Relaxed structures from a DFT study of the reaction Cl* + H* → HCl(g) (recombinative desorption) at two bonded surface atoms (Ge-Cl and Sn-H) on otherwise H-covered Ge(110)

They can include metastable forms and reference structures, such as a clean host or a free molecule. Learned potentials proposed many of the starting structures, and made any amorphous part.

A slab (ClGe59H23Sn), relaxed in r2SCAN+rVV10 with the first 24 atoms held:
84
Lattice="12.0007 0 0 0 11.3144 0 0 0 25" pbc="T T F"
H 0 0.889 6
H 4 0.889 6
H 8.001 0.889 6
H 2 3.354 6
H 6 3.354 6
H 10.001 3.354 6
H 0 6.546 6
H 4 6.546 6
H 8.001 6.546 6
H 2 9.011 6
H 6 9.011 6
H 10.001 9.011 6
Ge 0 0 7.257
Ge 4 0 7.257
Ge 8.001 0 7.257
Ge 2 4.243 7.257
Ge 6 4.243 7.257
Ge 10.001 4.243 7.257
Ge 0 5.657 7.257
Ge 4 5.657 7.257
Ge 8.001 5.657 7.257
Ge 2 9.9 7.257
Ge 6 9.9 7.257
Ge 10.001 9.9 7.257
Ge 0.002 1.417 9.234
Ge 3.998 1.415 9.238
Ge 8 1.421 9.231
Ge 2.001 2.832 9.241
Ge 5.997 2.829 9.235
Ge 10.002 2.83 9.235
Ge 0.004 7.071 9.24
Ge 3.999 7.072 9.239
Ge 7.998 7.071 9.233
Ge 2 8.485 9.239
Ge 6.001 8.483 9.236
Ge 9.999 8.478 9.231
Ge 8.001 0.006 11.216
Ge 2.001 4.239 11.244
Ge 6 4.245 11.227
Ge 10.001 4.252 11.222
Ge 0.002 5.661 11.24
Ge 4 5.659 11.238
Ge 7.999 5.663 11.228
Ge 1.999 9.893 11.237
Ge 6.006 9.9 11.224
Ge 9.992 9.897 11.213
Ge 4.004 11.304 11.222
Ge 11.993 11.302 11.213
Ge 4.007 1.387 13.221
Ge 8.012 1.427 13.201
Ge 11.983 1.396 13.2
Ge 1.996 2.776 13.206
Ge 5.999 2.819 13.209
Ge 10.006 2.843 13.211
Ge 4.012 7.102 13.222
Ge 7.999 7.08 13.219
Ge 11.988 7.085 13.23
Ge 1.994 8.493 13.247
Ge 6.014 8.511 13.234
Ge 9.993 8.502 13.214
Ge 8.012 0.02 15.177
Ge 6.049 4.239 15.189
Ge 9.967 4.265 15.189
Ge 4.089 5.651 15.185
Ge 7.998 5.656 15.191
Ge 1.994 9.926 15.218
Ge 6.029 9.94 15.209
Ge 9.996 9.931 15.187
Ge 4.008 11.291 15.21
Ge 11.997 11.309 15.185
Ge 11.879 5.737 15.254
Sn 1.954 4.203 15.397
H 4.006 0.901 16.443
H 8.026 0.926 16.423
H 11.982 0.913 16.422
H 9.976 3.369 16.442
H 9.981 9.035 16.439
H 6.021 3.361 16.453
H 7.996 6.539 16.45
H 11.766 6.674 16.468
H 1.957 9.038 16.47
H 6.095 9.062 16.465
H 1.986 3.212 16.802
Cl 4.214 6.936 16.976
